Relaxed structures: I41md NbAs(001) on Fd-3m ZnAl2S4(100)

4 cells of NbAs(001) on 1 of ZnAl2S4(100), with [100] along [011]; the film is strained by +2.2% and +2.2% in the plane and −1.9% along its normal. The learned potential PET-MAD placed the film on the substrate, for up to three pairs of terminations. DFT then relaxed up to 6 Å on each side of the interface, with the rest of the substrate held and the rest of the film rigid, and the same atoms of each slab alone.

The interface (16 Al, 16 As, 16 Nb, 32 S and 8 Zn atoms), relaxed in r2SCAN+rVV10:
88
Lattice="7.0583 0 0 0 7.0583 0 0 0 44.8" pbc="T T F"
S 6.508 1.681 6.544
S 4.134 5.443 6.984
Al 5.408 0.062 7.421
Zn 6.99 2.797 8.399
S 1.976 0.064 9.238
Al 3.59 5.366 9.243
S 1.865 3.522 9.487
S 5.11 3.474 9.633
S 5.212 0.098 9.672
Al 3.441 1.74 9.834
Zn 0.277 0.055 10.775
S 3.499 5.2 11.849
Al 1.733 3.616 12.007
Al 5.269 3.596 12.011
S 0.013 1.943 12.112
S 3.484 1.966 12.09
S 7.054 5.215 12.095
Zn 3.529 0 13.267
S 1.635 3.529 14.423
S 5.423 3.529 14.423
Al 0 1.765 14.515
Al 0 5.294 14.515
S 1.635 0 14.606
S 5.423 0 14.606
Zn 3.529 3.529 15.762
S 0 1.635 16.918
S 0 5.423 16.918
Al 1.765 0 17.01
Al 5.294 0 17.01
S 3.529 1.635 17.102
S 3.529 5.423 17.102
Zn 0 3.529 18.258
S 1.894 0 19.414
S 5.164 0 19.414
Al 3.529 1.765 19.506
Al 3.529 5.294 19.506
S 1.894 3.529 19.597
S 5.164 3.529 19.597
Zn 0 0 20.753
S 3.52 1.908 21.919
S 3.523 5.201 21.935
S 0.019 1.931 21.993
Al 1.788 3.564 22.01
Al 5.266 3.566 22.048
S 0.013 5.172 22.09
Zn 3.614 0.044 23.302
Al 6.889 1.799 24.261
S 5.305 3.521 24.429
S 1.539 3.482 24.505
Al 6.921 5.233 24.486
S 1.611 7.04 24.618
S 5.472 0.024 24.671
Zn 2.561 3.807 26.609
Al 2.481 6.766 26.702
S 3.661 1.689 26.962
S 6.962 5.174 26.958
Nb 1.749 5.227 28.74
Nb 1.89 1.712 28.843
Nb 5.401 5.216 28.758
Nb 5.254 1.691 28.851
As 0.029 3.412 29.659
As 3.584 3.526 29.685
As 3.58 6.926 29.696
As 0.029 7.044 29.657
Nb 1.809 3.447 31.612
Nb 5.343 3.46 31.626
Nb 1.805 6.996 31.611
Nb 5.345 6.984 31.627
As 0.039 1.694 32.574
As 3.571 1.692 32.569
As 0.054 5.221 32.562
As 3.574 5.224 32.571
Nb 0.043 3.457 34.518
Nb 3.572 3.457 34.518
Nb 0.043 6.986 34.518
Nb 3.572 6.986 34.518
As 1.807 1.691 35.46
As 5.336 1.691 35.46
As 1.807 5.22 35.46
As 5.336 5.22 35.46
Nb 0.045 1.689 37.444
Nb 3.574 1.689 37.444
Nb 0.045 5.218 37.444
Nb 3.574 5.218 37.444
As 1.807 3.452 38.346
As 5.336 3.452 38.346
As 1.807 6.981 38.346
As 5.336 6.981 38.346

The strained slab of I41md NbAs(001) alone (16 As and 16 Nb atoms), relaxed in r2SCAN+rVV10:
32
Lattice="7.0583 0 0 0 7.0583 0 0 0 24" pbc="T T F"
As 0.017 0.225 6.618
Nb 5.394 1.823 7.735
Nb 1.724 1.777 7.756
Nb 5.522 5.659 7.886
Nb 1.558 5.73 7.967
As 3.552 3.725 8.164
As 3.584 0.161 8.348
As 0.048 3.624 8.422
Nb 1.863 3.44 10.312
Nb 5.31 3.439 10.305
Nb 1.838 6.999 10.339
Nb 5.376 6.969 10.288
As 0.058 1.69 11.258
As 3.606 1.7 11.29
As 0.073 5.229 11.274
As 3.599 5.238 11.278
Nb 0.069 3.453 13.234
Nb 3.598 3.453 13.234
Nb 0.069 6.983 13.234
Nb 3.598 6.983 13.234
As 1.834 1.687 14.175
As 5.363 1.687 14.175
As 1.834 5.216 14.175
As 5.363 5.216 14.175
Nb 0.071 1.685 16.159
Nb 3.6 1.685 16.159
Nb 0.071 5.214 16.159
Nb 3.6 5.214 16.159
As 1.834 3.448 17.061
As 5.363 3.448 17.061
As 1.834 6.978 17.061
As 5.363 6.978 17.061
